Relaxed surfaces of SiO2 (P3221)

Miller indices refer to the conventional cell with roughly a = 4.9 Å, c = 5.4 Å. A slab's termination, or an adsorbate's site, needn't be the most stable one. Unless it was free, the lattice is the bulk crystal's, which may come from another functional.

A (03-31) slab (48 O and 24 Si atoms), relaxed in r2SCAN with the first 28 atoms held:
72
Lattice="4.922 0 0 -2.461 16.8028 0 0 0 23.9409" pbc="T T F"
Si 2.309 9.15 9.909
O 1.373 4.238 10.013
Si -1.155 16.645 10.011
O 0.306 1.097 10.2
O 3.244 10.434 10.209
O 3.244 2.626 10.983
O 0.306 11.963 10.992
O 1.373 8.821 11.179
Si 1.306 13.218 11.181
Si 2.309 3.909 11.283
Si -1.155 11.404 11.385
O -1.088 15.8 11.387
O 3.244 5.193 11.583
O 2.767 12.659 11.574
O 0.306 6.722 12.367
O 0.783 14.188 12.357
O 1.373 3.581 12.554
Si 1.306 7.977 12.556
Si -0.152 15.472 12.658
Si 3.767 6.164 12.759
O -1.088 10.56 12.762
O 2.767 7.418 12.949
O 0.783 16.756 12.958
O 0.306 1.482 13.741
O 0.783 8.947 13.732
Si 1.306 2.737 13.93
O -1.088 15.143 13.928
Si -0.152 10.231 14.032
O 1.466 10.969 6.974
O 1.208 1.489 7.113
O 2.241 13.503 7.13
O -0.431 8.385 7.287
O -0.976 10.886 7.252
O 0.97 4.222 7.493
Si 2.71 11.915 7.52
Si 0.464 2.698 7.631
Si 0.294 9.928 7.556
O 2.915 5.938 8.115
Si -0.899 7.182 8.359
O 4.012 2.617 8.484
Si 1.509 5.242 8.653
Si 2.56 14.071 8.685
O 0.45 6.441 8.844
O 1.147 9.49 8.856
O -1.613 15.504 8.892
O -1.659 12.593 8.96
O 2.75 0.442 9.597
O 3.298 7.944 9.578
Si 3.77 1.667 9.802
O 1.346 14.081 9.789
Si 3.77 0.911 14.139
O 3.807 5.3 14.152
O 2.75 2.136 14.344
O 0.837 11.437 14.363
O 0.848 3.877 15.049
O 0.802 6.789 14.981
O -1.314 9.891 15.085
O 2.911 12.94 15.097
Si 0.099 5.31 15.256
Si -0.952 14.139 15.288
O 1.551 16.764 15.457
Si 1.562 12.199 15.581
O 0.454 13.444 15.826
Si -1.997 16.684 16.31
Si 0.249 7.467 16.42
Si 2.755 9.453 16.385
O -1.491 15.159 16.448
O 1.485 8.495 16.689
O 2.03 10.996 16.654
O 1.208 1.09 16.828
O -0.22 5.878 16.811
O -0.995 8.412 16.967
